Relaxed structures from a DFT study of these cases:
- B in place of one Si atom in the top plane of the Si-terminated NiSi2(111) surface
- B in place of one Si atom 1.4 Å below the Si-terminated NiSi2(111) surface
- B in place of one Si atom 3.0 Å below the Si-terminated NiSi2(111) surface
- B in place of one Si atom 4.6 Å below the Si-terminated NiSi2(111) surface

They can include metastable forms, forms that only their symmetry keeps from distorting, and reference structures, such as a clean host or a free molecule. Many lattices were held, and may come from another functional. Learned potentials proposed many of the starting structures, and made any amorphous part.

A slab (1 B, 16 Ni and 31 Si atoms), relaxed in rev-vdW-DF2 with the first 16 atoms held:
48
Lattice="7.6835 0 0 -3.8417 6.6541 0 0 0 24.5" pbc="T T F"
Si 0 2.218 5.5
Si 3.842 2.218 5.5
Si -1.921 5.545 5.5
Si 1.921 5.545 5.5
Ni 1.921 1.109 6.284
Ni 5.763 1.109 6.284
Ni 0 4.436 6.284
Ni 3.842 4.436 6.284
Si 0 0 7.068
Si 3.842 0 7.068
Si -1.921 3.327 7.068
Si 1.921 3.327 7.068
Si 1.921 1.109 8.637
Si 5.763 1.109 8.637
Si 0 4.436 8.637
Si 3.842 4.436 8.637
Ni 0 0 9.418
Ni -1.92 3.327 9.421
Ni 1.92 3.327 9.421
Ni 0 6.653 9.421
Si 0 2.217 10.223
Si 3.842 2.218 10.226
Si -1.922 5.545 10.223
Si 1.922 5.545 10.223
Si 0 0 11.782
Si -1.919 3.328 11.782
Si 1.919 3.328 11.782
Si 0 6.651 11.782
Ni 0 2.215 12.575
Ni 3.842 2.218 12.576
Ni -1.923 5.546 12.575
Ni 1.923 5.546 12.575
Si 1.923 1.11 13.346
Si 5.76 1.11 13.346
Si 0 4.435 13.346
Si 3.842 4.432 13.346
Si 0 2.199 14.983
Si 3.842 2.217 14.977
Si -1.937 5.553 14.983
Si 1.937 5.553 14.983
Ni 1.861 1.073 15.647
Ni 5.822 1.074 15.647
Ni 0 4.435 15.637
Ni 3.842 4.503 15.648
B 3.842 6.653 15.822
Si 3.842 0.005 16.417
Si 1.926 3.322 16.418
Si 5.757 3.323 16.418

A slab (1 B, 16 Ni and 31 Si atoms), relaxed in rev-vdW-DF2 with the first 16 atoms held:
48
Lattice="7.6835 0 0 -3.8417 6.6541 0 0 0 24.5" pbc="T T F"
Si 0 2.218 5.5
Si 3.842 2.218 5.5
Si -1.921 5.545 5.5
Si 1.921 5.545 5.5
Ni 1.921 1.109 6.284
Ni 5.763 1.109 6.284
Ni 0 4.436 6.284
Ni 3.842 4.436 6.284
Si 0 0 7.068
Si 3.842 0 7.068
Si -1.921 3.327 7.068
Si 1.921 3.327 7.068
Si 1.921 1.109 8.637
Si 5.763 1.109 8.637
Si 0 4.436 8.637
Si 3.842 4.436 8.637
Ni -1.921 3.327 9.415
Ni 1.921 3.331 9.42
Ni 0.003 6.652 9.42
Ni 3.839 6.652 9.421
Si -0.002 2.219 10.216
Si 3.844 2.219 10.216
Si -1.921 5.543 10.216
Si 1.921 5.545 10.24
Si -1.921 3.327 11.784
Si 1.921 3.336 11.783
Si 0.008 6.65 11.783
Si 3.834 6.65 11.783
Ni -0.002 2.22 12.559
Ni 3.844 2.22 12.559
Ni -1.92 5.543 12.559
Ni 1.921 5.546 12.619
Si 1.921 1.109 13.336
Si 5.763 1.074 13.352
Si 0.031 4.454 13.352
Si 3.811 4.454 13.352
Si -0.003 2.22 14.925
Si 3.844 2.22 14.924
Si -1.921 5.543 14.924
B 1.92 5.546 14.941
Ni 1.92 1.11 15.64
Ni 5.762 1.061 15.608
Ni 0.042 4.461 15.608
Ni 3.798 4.461 15.608
Si -1.922 3.328 16.34
Si 1.92 3.395 16.295
Si 0.057 6.621 16.295
Si 3.783 6.621 16.294

A slab (1 B, 16 Ni and 31 Si atoms), relaxed in rev-vdW-DF2 with the first 16 atoms held:
48
Lattice="7.6835 0 0 -3.8417 6.6541 0 0 0 24.5" pbc="T T F"
Si 0 2.218 5.5
Si 3.842 2.218 5.5
Si -1.921 5.545 5.5
Si 1.921 5.545 5.5
Ni 1.921 1.109 6.284
Ni 5.763 1.109 6.284
Ni 0 4.436 6.284
Ni 3.842 4.436 6.284
Si 0 0 7.068
Si 3.842 0 7.068
Si -1.921 3.327 7.068
Si 1.921 3.327 7.068
Si 1.921 1.109 8.637
Si 5.763 1.109 8.637
Si 0 4.436 8.637
Si 3.842 4.436 8.637
Ni 0.008 0.004 9.413
Ni 3.834 0.004 9.413
Ni -1.921 3.327 9.438
Ni 1.921 3.318 9.413
Si -0.001 2.218 10.236
Si 3.843 2.218 10.236
Si -1.921 5.544 10.236
Si 1.921 5.545 10.184
Si -1.921 3.327 11.823
Si 1.921 3.331 11.782
Si 0.003 6.652 11.782
Si 3.838 6.652 11.783
Ni 1.921 5.545 12.475
Ni 0 2.218 12.584
Ni 3.841 2.218 12.584
Ni -1.921 5.545 12.584
Si 5.762 1.042 13.366
Si 1.921 1.109 13.367
Si 0.057 4.47 13.366
Si 3.784 4.469 13.365
Si -0.016 2.227 14.945
Si 3.857 2.227 14.945
Si -1.921 5.528 14.945
B 1.92 5.545 15.629
Ni 5.763 1.04 15.66
Ni 1.921 1.109 15.679
Ni 0.059 4.47 15.659
Ni 3.783 4.471 15.659
Si -1.921 3.327 16.378
Si 1.921 3.357 16.359
Si 0.025 6.639 16.359
Si 3.817 6.64 16.359

A slab (1 B, 16 Ni and 31 Si atoms), relaxed in rev-vdW-DF2 with the first 16 atoms held:
48
Lattice="7.6835 0 0 -3.8417 6.6541 0 0 0 24.5" pbc="T T F"
Si 0 2.218 5.5
Si 3.842 2.218 5.5
Si -1.921 5.545 5.5
Si 1.921 5.545 5.5
Ni 1.921 1.109 6.284
Ni 5.763 1.109 6.284
Ni 0 4.436 6.284
Ni 3.842 4.436 6.284
Si 0 0 7.068
Si 3.842 0 7.068
Si -1.921 3.327 7.068
Si 1.921 3.327 7.068
Si 1.921 1.109 8.637
Si 5.763 1.109 8.637
Si 0 4.436 8.637
Si 3.842 4.436 8.637
Ni 0 0 9.407
Ni -1.92 3.328 9.422
Ni 1.92 3.327 9.422
Ni 0 6.653 9.422
Si 0 2.216 10.211
Si 3.842 2.218 10.229
Si -1.922 5.546 10.212
Si 1.921 5.545 10.212
Si -1.877 3.352 11.801
Si 1.875 3.351 11.8
Si -0.002 6.605 11.799
Si 3.84 6.652 11.764
Ni -0.002 2.25 12.555
Ni 3.841 2.219 12.555
Ni -1.89 5.526 12.555
Ni 1.885 5.525 12.555
B -0.004 4.429 13.177
Si 1.92 1.107 13.318
Si 5.76 1.107 13.318
Si 3.84 4.437 13.318
Si -0.002 2.221 14.868
Si 3.84 2.219 14.927
Si -1.922 5.545 14.869
Si 1.918 5.546 14.869
Ni -0.002 4.437 15.383
Ni 1.912 1.106 15.632
Ni 5.768 1.106 15.632
Ni 3.84 4.445 15.632
Si 7.681 0.001 16.338
Si -1.891 3.346 16.295
Si 1.886 3.346 16.295
Si -0.002 6.618 16.294

A slab (1 B, 16 Ni and 31 Si atoms), relaxed in rev-vdW-DF2 with the first 16 atoms held:
48
Lattice="7.6835 0 0 -3.8417 6.6541 0 0 0 24.5" pbc="T T F"
Si 0 2.218 5.5
Si 3.842 2.218 5.5
Si -1.921 5.545 5.5
Si 1.921 5.545 5.5
Ni 1.921 1.109 6.284
Ni 5.763 1.109 6.284
Ni 0 4.436 6.284
Ni 3.842 4.436 6.284
Si 0 0 7.068
Si 3.842 0 7.068
Si -1.921 3.327 7.068
Si 1.921 3.327 7.068
Si 1.921 1.109 8.637
Si 5.763 1.109 8.637
Si 0 4.436 8.637
Si 3.842 4.436 8.637
Ni -1.916 3.33 9.407
Ni 1.916 3.33 9.406
Ni 0 6.648 9.407
Ni 0 0 9.452
Si 0 2.172 10.218
Si 3.842 2.218 10.193
Si -1.961 5.568 10.218
Si 1.961 5.568 10.218
B 0.002 0.001 11.713
Si -1.919 3.328 11.745
Si 1.921 3.328 11.745
Si 0.001 6.653 11.745
Ni 0.001 2.168 12.507
Ni 3.842 2.218 12.533
Ni -1.965 5.571 12.507
Ni 1.968 5.572 12.506
Si 1.882 1.086 13.257
Si 5.803 1.087 13.257
Si 0.001 4.437 13.257
Si 3.843 4.481 13.258
Si 0.001 2.21 14.872
Si 3.842 2.219 14.872
Si -1.928 5.55 14.872
Si 1.929 5.55 14.872
Ni 1.921 1.109 15.596
Ni 5.764 1.109 15.596
Ni 0.001 4.437 15.569
Ni 3.842 4.437 15.596
Si 0 0.001 16.324
Si 3.842 0 16.307
Si -1.919 3.328 16.307
Si 1.921 3.328 16.307
